Relaxed structures from a DFT study of an O vacancy near the interface of amorphous HfO2 on amorphous InGaZn4O7

They can include metastable forms and reference structures, such as a clean host or a free molecule. Learned potentials proposed many of the starting structures, and made any amorphous part.

A periodic cell (Ga11Hf40In11O156Zn44, charge +2), relaxed in HSE06:
262
Lattice="11 0 0 0 11 0 0 0 26.5684" pbc="T T T"
O 4.415 8.618 0.046
O 10.959 7.125 0.519
O 2.982 6.467 0.574
In 1.49 2.541 0.834
O 9.731 9.514 0.841
O 6.788 8.98 0.872
Zn 0.165 10.816 1.023
Zn 7.355 7.117 1.089
O 6.184 5.565 1.295
Zn 2.876 8.392 1.321
O 1.897 10.002 1.348
Zn 5.91 1.803 1.404
O 1.328 4.502 1.451
In 7.996 10.517 1.545
O 5.171 10.989 1.481
Zn 4.414 6.006 1.912
O 10.876 1.601 1.983
Zn 3.329 0.078 2.136
Zn 10.184 7.918 2.17
O 7.822 1.441 2.25
O 2.626 1.874 2.456
O 5.364 3.256 2.534
Zn 5.555 9.185 2.457
Ga 9.307 2.364 2.739
O 8.887 4.121 2.667
Zn 6.906 4.365 2.684
O 8.44 7.244 2.764
O 4.241 7.841 2.758
Zn 1.477 5.184 3.216
O 7.063 9.96 3.548
O 3.458 5.467 3.596
O 0.108 6.501 3.65
Zn 0.987 1.85 3.708
In 3.732 3.227 3.721
O 10.279 9.16 3.908
O 3.986 10.558 3.982
In 9.037 5.691 4.11
Zn 5.779 0.225 4.376
O 1.73 3.538 4.418
Zn 8.211 8.641 4.384
O 9.962 1.867 4.469
Ga 3.698 7.146 4.452
O 7.074 4.868 4.601
O 2.207 8.337 4.597
Zn 10.136 10.93 4.708
Ga 0.413 7.932 4.774
O 5.002 2.082 5.024
O 1.286 0.308 5.091
Ga 2.742 10.035 5.168
Zn 6.35 3.369 5.494
O 5.059 7.422 5.629
O 8.262 7.175 5.657
O 10.014 4.931 5.849
Zn 1.007 4.63 5.925
Zn 6.503 6.149 6.039
Zn 9.546 3.033 6.077
O 8.918 10.443 6.125
O 2.26 5.997 6.417
O 6.018 10.865 6.361
O 0.047 7.912 6.566
Ga 1.187 1.32 6.662
O 7.755 2.418 6.741
Zn 5.365 9.001 6.713
Zn 4.655 1.298 6.76
Ga 7.682 0.51 6.945
O 0.42 2.942 6.931
O 5.377 4.536 6.904
O 3.339 9.568 6.874
In 9.458 6.531 7.307
O 2.847 1.152 7.44
Zn 10.165 9.54 7.352
Zn 3.684 5.243 7.483
Zn 1.878 7.513 7.634
O 0.191 0.207 7.743
O 7.676 5.473 8.012
O 6.351 8.319 8.311
In 6.602 3.626 8.412
O 5.246 2.011 8.502
Ga 2.641 10.419 8.464
Zn 0.634 3.872 8.718
O 7.691 0.245 8.756
O 10.695 5.581 8.758
O 9.394 8.364 8.751
O 2.6 4.101 8.934
O 3.502 6.845 8.875
O 1.496 8.996 8.877
Zn 3.312 2.308 9.208
Zn 4.625 8.334 9.359
Ga 0.247 0.885 9.461
Zn 5.728 0.497 9.588
In 6.75 6.418 9.579
O 4.185 10.215 9.602
O 10.689 2.558 9.81
In 7.705 9.323 9.765
O 2.041 0.704 9.857
O 5.36 4.879 10.061
In 10.93 8.899 10.286
O 7.362 3.092 10.416
In 3.309 5.47 10.446
O 10.123 10.833 10.408
Zn 8.218 1.316 10.467
Ga 10.254 5.897 10.486
O 6.061 7.961 10.782
O 8.404 6.093 10.917
O 4.05 2.053 11.058
O 6.864 10.943 11.091
O 0.456 7.112 11.169
Zn 5.555 3.303 11.334
O 8.883 8.842 11.48
In 3.316 10.932 11.527
Zn 8.402 4.233 11.65
O 10.397 4.534 11.744
Zn 10.716 2.596 11.755
O 1.597 9.769 11.999
O 2.278 4.59 12.074
O 3.694 6.857 12.129
Zn 9.398 10.574 12.244
O 9.056 1.56 12.335
Zn 2.024 7.916 12.253
Zn 2.707 2.662 12.366
Ga 5.179 7.911 12.402
Zn 8.312 7.367 12.556
O 4.67 9.651 12.626
O 0.996 1.809 12.941
Zn 6.328 10.748 12.938
Zn 0.583 5.409 13.075
O 5.113 3.957 13.167
O 6.452 7.02 13.427
O 3.703 0.883 13.466
O 8.157 4.072 13.587
Zn 3.474 5.136 13.581
Zn 1.008 10.779 13.708
O 6.525 1.578 13.796
Ga 8.252 2.238 13.913
Zn 6.46 5.03 13.949
O 1.394 7.065 13.879
O 10.147 9.918 13.893
O 9.419 6.717 14.03
O 7.131 9.565 14.296
O 2.903 3.185 14.404
Zn 10.76 8.082 14.415
Hf 4.77 2.235 14.616
O 10.885 4.261 14.646
Zn 3.984 10.247 14.621
Hf 1.054 2.627 14.907
O 2.111 9.625 14.977
O 4.521 8.383 15.101
O 9.298 1.535 15.264
Hf 9.228 5.199 15.377
O 3.24 5.757 15.422
Hf 6.471 7.8 15.429
Hf 8.697 10.315 15.39
O 0.96 0.801 15.556
O 7.145 5.863 15.603
Hf 2.545 7.673 15.596
O 4.723 0.717 16.019
O 5.082 3.701 16.088
O 8.097 3.735 16.286
O 0.615 7.827 16.281
O 8.22 8.435 16.294
O 7.461 0.482 16.51
O 10.223 9.869 16.556
O 1.729 3.276 16.739
Hf 1.259 10.282 16.906
Hf 3.336 4.489 17.017
O 9.693 6.01 17.161
O 5.476 6.954 17.153
Hf 8.72 2.066 17.357
Hf 6.567 4.852 17.422
O 2.819 8.818 17.366
Hf 10.018 8.014 17.527
Hf 5.817 0.426 17.658
O 2.034 0.707 18.025
O 2.882 6.169 18.108
O 10.273 0.971 18.17
O 10.198 3.437 18.153
Hf 0.955 2.282 18.449
Hf 4.186 7.774 18.439
O 4.864 4.388 18.474
O 7.552 3.354 18.622
O 0.22 9.493 18.692
O 5.038 9.892 18.651
O 7.586 6.021 18.782
O 7.689 0.776 18.878
O 8.687 8.838 18.907
O 5.091 1.626 19.076
O 2.361 3.796 19.096
Hf 9.216 4.876 19.258
O 0.462 7.05 19.345
Hf 9.464 10.681 19.591
O 5.636 7.507 19.867
Hf 1.804 5.662 19.989
Hf 4.196 3.298 20.083
O 2.95 7.571 20.343
Hf 7.666 7.755 20.252
Hf 1.101 8.764 20.335
Hf 4.424 10.948 20.385
O 0.844 1.956 20.452
Hf 7.324 2.127 20.529
O 2.501 10.277 20.453
O 10.978 4.683 20.561
O 9.165 1.282 20.848
O 8.674 3.761 20.842
O 9.046 6.469 20.813
O 3.482 1.605 21.139
O 5.894 3.543 21.076
O 3.5 4.975 21.133
O 10.964 10.382 21.052
O 6.226 0.493 21.236
O 8.408 9.632 21.261
Hf 10.355 2.79 21.547
Hf 4.739 7.48 21.697
Hf 1.718 0.648 21.837
O 4.738 9.539 21.815
O 6.757 8.076 22.127
O 10.962 8.054 22.053
O 1.391 6.02 22.202
Hf 10.182 5.944 22.415
O 5.735 5.97 22.607
O 7.508 2.403 22.71
Hf 6.611 10.13 22.697
Hf 9.894 9.912 22.825
O 10.948 1.195 22.888
O 1.687 3.27 22.863
Hf 6.527 4.151 22.99
O 1.763 9.739 22.975
Hf 2.901 4.713 23.08
O 10.324 4.013 23.166
O 3.515 7.326 23.298
O 8.269 5.56 23.351
Hf 1.488 7.739 23.484
O 4.591 3.565 23.605
O 8.305 10.931 23.554
O 2.409 1.027 23.771
O 8.847 8.331 23.771
Hf 7.136 7.143 24.078
O 5.736 0.584 24.168
O 10.912 6.726 24.434
O 6.041 8.915 24.434
Hf 0.574 2.465 24.488
Hf 7.729 1.554 24.648
O 10.861 9.649 24.67
Hf 4.096 1.925 24.822
O 2.404 5.728 24.777
Zn 9.194 4.169 24.878
O 9.562 2.115 24.993
O 7.262 3.67 24.951
Hf 1.903 10.451 25.007
O 5.616 6.131 25.196
O 2.155 8.424 25.282
Hf 3.921 7.164 25.402
O 2.434 2.937 25.569
Hf 9.861 8.132 25.63
O 3.705 0.075 25.742
O 0.018 4.099 25.727
O 8.202 7.034 25.879
O 0.836 0.909 26.002
Hf 5.578 10.194 26.029
O 7.293 0.384 26.277
O 5.223 2.607 26.295
Zn 5.966 4.44 26.25
Hf 1.106 5.654 26.388

A periodic cell (Ga11Hf40In11O156Zn44), relaxed in HSE06:
262
Lattice="11 0 0 0 11 0 0 0 26.5684" pbc="T T T"
O 4.413 8.614 0.057
O 10.937 7.115 0.535
O 2.955 6.486 0.623
In 1.471 2.522 0.85
O 6.791 8.976 0.867
O 9.72 9.498 0.875
Zn 0.157 10.795 1.04
Zn 7.338 7.105 1.084
O 6.167 5.547 1.301
Zn 2.871 8.394 1.339
Zn 5.888 1.802 1.409
O 1.302 4.489 1.466
O 1.874 9.983 1.45
In 7.991 10.523 1.536
O 5.16 10.983 1.474
Zn 4.406 6.014 1.925
O 10.865 1.592 2.015
Zn 3.325 0.08 2.152
Zn 10.171 7.92 2.179
O 7.812 1.442 2.263
Zn 5.559 9.19 2.44
O 2.62 1.876 2.48
O 5.379 3.238 2.584
O 8.881 4.12 2.692
Zn 6.901 4.371 2.699
Ga 9.297 2.361 2.757
O 8.426 7.238 2.771
O 4.259 7.844 2.785
Zn 1.476 5.191 3.219
O 7.059 9.964 3.549
O 3.456 5.474 3.617
Zn 0.981 1.858 3.724
In 3.729 3.227 3.742
O 0.108 6.507 3.668
O 10.274 9.164 3.924
O 3.987 10.571 3.998
In 9.028 5.7 4.125
Zn 5.782 0.219 4.396
O 1.727 3.548 4.436
Zn 8.206 8.652 4.39
O 9.955 1.874 4.492
Ga 3.709 7.154 4.473
O 7.066 4.881 4.621
O 2.212 8.342 4.619
Zn 10.135 10.935 4.721
Ga 0.414 7.941 4.788
O 4.999 2.082 5.045
O 1.283 0.313 5.104
Ga 2.745 10.045 5.181
Zn 6.345 3.374 5.509
O 8.26 7.192 5.664
O 5.057 7.424 5.669
Zn 1.001 4.654 5.939
O 10.005 4.945 5.861
Zn 9.544 3.046 6.096
Zn 6.506 6.152 6.082
O 8.91 10.448 6.131
O 2.255 6.015 6.443
O 6.022 10.865 6.377
O 0.043 7.93 6.577
Ga 1.185 1.337 6.669
O 7.754 2.431 6.748
Zn 4.662 1.3 6.778
Zn 5.355 9.001 6.772
O 0.426 2.964 6.938
O 5.355 4.535 6.91
O 3.351 9.588 6.884
Ga 7.683 0.522 6.959
In 9.445 6.56 7.322
O 2.847 1.166 7.439
Zn 10.166 9.562 7.372
Zn 3.681 5.269 7.516
O 0.158 0.251 7.743
Zn 1.885 7.534 7.661
O 7.633 5.528 8.005
In 6.577 3.666 8.44
O 6.339 8.343 8.368
O 5.251 2.023 8.508
Ga 2.666 10.443 8.478
Zn 0.648 3.891 8.73
O 10.686 5.585 8.739
O 7.702 0.261 8.765
O 9.39 8.387 8.763
O 3.505 6.875 8.905
O 1.486 9.044 8.857
O 2.608 4.125 8.951
Zn 3.324 2.336 9.227
Ga 0.263 0.912 9.466
Zn 4.631 8.348 9.48
Zn 5.742 0.536 9.628
In 6.743 6.459 9.625
O 4.199 10.244 9.614
O 10.707 2.582 9.824
In 7.703 9.342 9.813
O 2.057 0.74 9.855
O 5.369 4.89 10.053
In 10.941 8.933 10.3
O 7.375 3.121 10.414
O 10.133 10.864 10.403
Zn 8.257 1.352 10.451
In 3.323 5.492 10.485
Ga 10.277 5.922 10.473
O 8.432 6.118 10.891
O 6.069 7.987 10.868
O 4.088 2.075 11.056
O 0.514 7.127 11.094
O 6.906 10.98 11.105
Zn 5.581 3.339 11.381
O 8.931 8.866 11.497
In 3.341 10.97 11.549
Zn 8.427 4.269 11.647
O 10.425 4.555 11.721
Zn 10.771 2.628 11.781
O 1.611 9.798 11.957
O 2.304 4.599 12.1
O 3.722 6.903 12.098
Zn 2.062 7.948 12.195
O 9.085 1.598 12.306
Zn 9.429 10.616 12.252
Zn 2.76 2.668 12.412
Zn 8.311 7.387 12.563
Ga 5.18 7.943 12.577
O 4.719 9.726 12.606
O 1.031 1.83 12.973
Zn 6.374 10.785 12.958
Zn 0.546 5.459 13.093
O 5.146 4.01 13.182
O 6.55 7.035 13.437
O 3.736 0.932 13.471
O 8.178 4.104 13.572
Zn 3.481 5.112 13.64
Zn 1.059 10.849 13.709
O 6.546 1.62 13.794
O 1.409 7.116 13.808
Ga 8.274 2.274 13.877
O 9.564 6.655 13.892
O 10.21 9.967 13.887
Zn 6.485 5.091 13.99
O 7.171 9.598 14.304
O 2.957 3.193 14.416
Zn 10.76 8.117 14.356
O 10.922 4.263 14.647
Zn 4.08 10.257 14.627
Hf 4.812 2.237 14.692
O 4.527 8.211 14.774
O 2.194 9.712 14.924
Hf 1.128 2.682 14.978
O 9.315 1.538 15.199
Hf 9.271 5.254 15.357
Hf 8.754 10.332 15.385
O 3.124 5.754 15.458
Hf 2.595 7.71 15.47
O 0.989 0.849 15.595
O 7.258 5.902 15.627
Hf 6.516 7.86 15.552
O 4.777 0.691 16.034
O 5.111 3.774 16.052
O 8.488 8.348 16.107
O 8.181 3.765 16.247
O 0.654 7.931 16.181
O 7.534 0.472 16.544
O 10.263 9.993 16.62
O 1.811 3.308 16.802
Hf 1.316 10.278 16.882
Hf 3.376 4.612 17.131
O 9.799 6.024 17.142
O 5.412 6.578 17.084
O 5.902 9.095 17.054
Hf 8.715 2.073 17.247
O 2.9 8.768 17.243
Hf 6.587 4.729 17.392
Hf 10.103 8.035 17.471
Hf 5.855 0.07 17.675
O 1.947 0.705 18.083
O 10.237 3.51 18.07
Hf 4.485 7.921 18.236
O 10.159 1.033 18.286
O 2.973 6.218 18.307
O 7.25 2.904 18.36
Hf 0.903 2.306 18.504
O 4.878 4.255 18.5
O 0.316 9.402 18.653
O 7.67 5.869 18.782
O 8.739 8.693 18.894
O 7.516 0.336 18.994
O 4.738 9.878 18.977
O 5.088 1.482 19.212
O 2.321 3.796 19.187
Hf 9.556 5.1 19.193
O 0.292 6.859 19.319
Hf 9.366 10.614 19.567
Hf 4.175 3.218 20.085
Hf 1.85 5.677 20.061
Hf 7.67 7.651 20.225
Hf 7.209 2 20.335
O 8.65 3.648 20.397
Hf 1.067 8.768 20.368
O 0.641 1.997 20.511
O 2.749 7.566 20.601
O 2.398 10.301 20.573
Hf 4.354 10.965 20.561
O 10.955 4.667 20.711
O 8.993 1.134 20.843
O 8.998 6.402 20.92
O 10.884 10.348 21.048
O 5.881 3.418 21.103
O 3.332 1.656 21.186
O 3.54 4.967 21.176
O 8.365 9.52 21.278
O 6.168 0.502 21.413
Hf 10.032 2.74 21.557
Hf 4.69 7.407 21.636
Hf 1.58 0.709 21.838
O 4.71 9.44 21.903
O 6.697 7.964 22.043
O 10.95 7.995 22.056
O 1.385 5.948 22.3
Hf 10.219 5.892 22.451
O 7.812 2.527 22.648
O 5.723 5.903 22.621
Hf 6.641 10.007 22.65
Hf 9.892 9.869 22.835
O 10.84 1.158 22.936
O 1.721 3.263 22.968
Hf 6.524 4.083 22.955
O 1.621 9.731 23.009
Hf 2.939 4.692 23.123
O 10.288 3.947 23.184
O 3.537 7.255 23.324
O 8.259 5.49 23.406
Hf 1.518 7.714 23.456
O 8.282 10.885 23.539
O 4.606 3.502 23.626
O 2.35 1.001 23.782
O 8.817 8.275 23.761
Hf 7.108 7.077 24.063
O 5.72 0.621 24.23
O 6.077 8.897 24.434
Hf 0.533 2.469 24.488
O 10.941 6.725 24.463
Hf 7.742 1.51 24.615
O 10.775 9.66 24.732
Hf 4.056 1.894 24.842
O 2.437 5.679 24.848
O 7.174 3.583 24.944
Zn 9.129 4.136 24.877
Hf 1.839 10.438 24.998
O 9.53 2.106 25.081
O 5.597 6.12 25.223
O 2.147 8.414 25.267
Hf 3.901 7.149 25.426
O 2.385 2.906 25.598
Hf 9.836 8.095 25.628
O 3.666 0.028 25.734
O 10.975 4.111 25.732
O 8.178 6.99 25.879
O 0.808 0.886 26.04
Hf 5.57 10.193 26.006
Zn 5.909 4.407 26.24
O 7.29 0.385 26.281
O 5.1 2.618 26.366
Hf 1.081 5.64 26.394

A periodic cell (Ga11Hf40In11O156Zn44, charge +1, net moment 1 μB), relaxed in HSE06:
262
Lattice="11 0 0 0 11 0 0 0 26.5684" pbc="T T T"
O 4.435 8.619 0.063
O 10.941 7.11 0.524
O 2.977 6.471 0.617
In 1.481 2.528 0.859
O 6.814 8.97 0.856
O 9.729 9.496 0.86
Zn 0.157 10.803 1.046
Zn 7.354 7.098 1.088
O 6.179 5.548 1.299
Zn 2.887 8.393 1.347
O 1.905 10.003 1.348
Zn 5.903 1.802 1.418
O 1.308 4.494 1.468
In 7.999 10.52 1.543
O 5.181 10.979 1.468
Zn 4.419 5.997 1.938
O 10.87 1.59 2.013
Zn 3.34 0.08 2.138
Zn 10.178 7.906 2.182
O 7.818 1.44 2.26
Zn 5.57 9.175 2.433
O 2.624 1.869 2.48
O 5.363 3.251 2.56
O 8.882 4.118 2.688
Zn 6.901 4.363 2.702
Ga 9.3 2.361 2.76
O 8.431 7.236 2.769
O 4.258 7.838 2.779
Zn 1.476 5.187 3.228
O 7.06 9.957 3.544
O 3.457 5.469 3.617
Zn 0.983 1.853 3.729
In 3.731 3.223 3.746
O 0.106 6.506 3.66
O 10.278 9.163 3.915
O 3.979 10.564 3.986
In 9.025 5.695 4.127
Zn 5.775 0.205 4.395
O 1.728 3.543 4.435
Zn 8.208 8.653 4.399
O 9.956 1.87 4.491
Ga 3.702 7.147 4.476
O 7.064 4.873 4.619
O 2.207 8.341 4.6
Zn 10.133 10.932 4.722
Ga 0.412 7.937 4.786
O 5.004 2.075 5.037
O 1.279 0.307 5.101
Ga 2.741 10.039 5.177
Zn 6.349 3.367 5.513
O 8.258 7.184 5.662
O 5.055 7.421 5.664
Zn 1.001 4.647 5.942
O 10.005 4.94 5.861
Zn 9.541 3.041 6.098
Zn 6.5 6.145 6.08
O 8.899 10.435 6.121
O 2.258 6.017 6.427
O 6.012 10.858 6.376
O 0.041 7.924 6.575
Ga 1.18 1.328 6.67
O 7.751 2.421 6.749
Zn 4.657 1.302 6.774
Zn 5.348 8.993 6.771
O 0.423 2.956 6.938
O 5.349 4.525 6.909
O 3.333 9.566 6.881
Ga 7.675 0.513 6.955
In 9.44 6.549 7.322
O 2.843 1.151 7.435
Zn 10.156 9.553 7.362
Zn 3.674 5.261 7.509
Zn 1.891 7.54 7.646
O 0.15 0.24 7.74
O 7.623 5.52 8.008
In 6.569 3.658 8.442
O 6.328 8.336 8.371
O 5.241 2.017 8.51
Ga 2.655 10.434 8.476
Zn 0.631 3.879 8.731
O 10.666 5.571 8.747
O 7.693 0.252 8.762
O 9.379 8.379 8.756
O 2.594 4.114 8.947
O 3.495 6.864 8.901
O 1.481 9.033 8.865
Zn 3.313 2.325 9.225
Ga 0.25 0.899 9.464
Zn 4.617 8.34 9.473
Zn 5.736 0.522 9.616
In 6.727 6.446 9.626
O 4.189 10.236 9.612
O 10.686 2.568 9.822
In 7.691 9.332 9.806
O 2.045 0.732 9.853
O 5.352 4.878 10.057
In 10.918 8.917 10.285
Zn 8.244 1.347 10.448
O 7.363 3.114 10.424
O 10.12 10.851 10.405
In 3.304 5.478 10.475
Ga 10.251 5.908 10.479
O 8.408 6.106 10.906
O 6.046 7.97 10.87
O 4.07 2.065 11.062
O 0.485 7.118 11.103
O 6.895 10.97 11.101
Zn 5.567 3.326 11.379
O 8.907 8.85 11.497
In 3.33 10.962 11.544
Zn 8.403 4.259 11.669
O 10.401 4.544 11.732
Zn 10.749 2.614 11.774
O 1.601 9.793 11.965
O 2.282 4.588 12.1
O 3.694 6.881 12.108
Zn 2.038 7.936 12.176
Zn 9.398 10.602 12.242
O 9.068 1.59 12.319
Zn 2.749 2.662 12.411
Zn 8.278 7.376 12.567
Ga 5.155 7.928 12.565
O 4.696 9.711 12.611
Zn 6.35 10.773 12.947
O 1.016 1.829 12.971
Zn 0.538 5.438 13.086
O 5.137 3.991 13.187
O 3.726 0.92 13.483
O 6.513 7.025 13.454
O 8.164 4.097 13.603
Zn 3.484 5.11 13.614
Zn 1.036 10.84 13.688
O 6.53 1.6 13.803
O 1.368 7.116 13.801
Ga 8.255 2.264 13.89
O 9.51 6.657 13.93
O 10.178 9.966 13.886
Zn 6.465 5.079 14.009
Zn 10.717 8.115 14.342
O 7.141 9.586 14.303
O 2.947 3.188 14.429
Zn 4.057 10.243 14.631
Hf 4.798 2.217 14.694
O 10.904 4.273 14.663
O 4.475 8.193 14.776
O 2.162 9.713 14.93
Hf 1.106 2.682 14.957
O 9.274 1.529 15.23
Hf 9.244 5.242 15.383
O 3.116 5.748 15.435
Hf 2.543 7.691 15.433
Hf 8.716 10.343 15.371
Hf 6.473 7.86 15.549
O 0.948 0.855 15.584
O 7.226 5.9 15.654
O 4.747 0.694 16.064
O 5.115 3.775 16.059
O 8.433 8.365 16.139
O 0.623 7.935 16.189
O 8.164 3.757 16.291
O 7.477 0.473 16.534
O 10.224 9.997 16.609
O 1.782 3.302 16.791
Hf 1.271 10.296 16.855
O 5.784 9.121 16.995
Hf 3.367 4.577 17.087
O 5.399 6.605 17.141
O 9.757 6.033 17.192
O 2.874 8.78 17.236
Hf 8.673 2.046 17.3
Hf 6.564 4.744 17.412
Hf 10.059 8.059 17.457
Hf 5.846 0.047 17.673
O 1.96 0.693 18.058
O 10.218 3.494 18.113
O 2.941 6.194 18.234
Hf 4.359 7.935 18.219
O 10.19 1.03 18.261
O 7.279 2.992 18.444
Hf 0.917 2.296 18.483
O 4.86 4.258 18.497
O 0.273 9.441 18.668
O 7.619 5.925 18.865
O 8.717 8.742 18.889
O 7.589 0.442 18.956
O 4.923 9.726 19.122
O 5.054 1.431 19.18
O 2.336 3.782 19.165
Hf 9.504 5.052 19.215
O 0.416 6.951 19.377
Hf 9.421 10.636 19.573
Hf 1.896 5.67 20.019
Hf 4.18 3.196 20.075
Hf 7.745 7.666 20.242
Hf 1.1 8.755 20.342
Hf 7.256 2.023 20.394
O 2.942 7.593 20.428
O 0.715 1.984 20.5
O 8.666 3.69 20.498
O 2.447 10.29 20.551
Hf 4.393 10.958 20.583
O 10.992 4.679 20.671
O 9.063 1.173 20.846
O 9.11 6.477 20.881
O 5.88 3.434 21.088
O 10.941 10.354 21.052
O 3.378 1.643 21.23
O 3.543 4.949 21.16
O 8.426 9.538 21.286
O 6.219 0.488 21.393
Hf 10.142 2.752 21.546
Hf 4.656 7.466 21.71
Hf 1.628 0.68 21.856
O 6.691 7.995 21.973
O 4.715 9.483 21.979
O 10.984 8.04 22.077
O 1.435 6.021 22.258
Hf 10.262 5.906 22.446
O 5.7 5.937 22.615
O 7.737 2.499 22.652
Hf 6.674 10.027 22.681
Hf 9.916 9.894 22.832
O 10.873 1.172 22.92
Hf 6.533 4.109 22.944
O 1.715 3.292 22.96
O 1.71 9.748 23.036
Hf 2.949 4.701 23.111
O 10.298 3.973 23.169
O 8.26 5.527 23.326
O 3.543 7.321 23.335
Hf 1.5 7.746 23.509
O 8.314 10.914 23.545
O 4.618 3.522 23.623
O 2.345 1.03 23.814
O 8.802 8.314 23.77
Hf 7.131 7.08 24.077
O 5.749 0.602 24.21
O 10.92 6.719 24.448
O 6.089 8.884 24.425
Hf 0.563 2.459 24.497
Hf 7.744 1.534 24.619
O 10.828 9.623 24.708
Hf 4.08 1.909 24.84
O 2.429 5.717 24.815
O 7.22 3.633 24.929
Zn 9.164 4.143 24.875
Hf 1.88 10.446 25.048
O 9.551 2.113 25.051
O 5.609 6.121 25.216
O 2.16 8.412 25.311
Hf 3.92 7.154 25.446
O 2.423 2.921 25.613
Hf 9.835 8.105 25.637
O 3.707 0.046 25.733
O 0.005 4.11 25.722
O 8.192 6.963 25.869
O 0.814 0.899 26.04
Hf 5.6 10.194 26.007
Zn 5.946 4.415 26.243
O 7.315 0.379 26.274
O 5.174 2.605 26.335
Hf 1.1 5.641 26.399
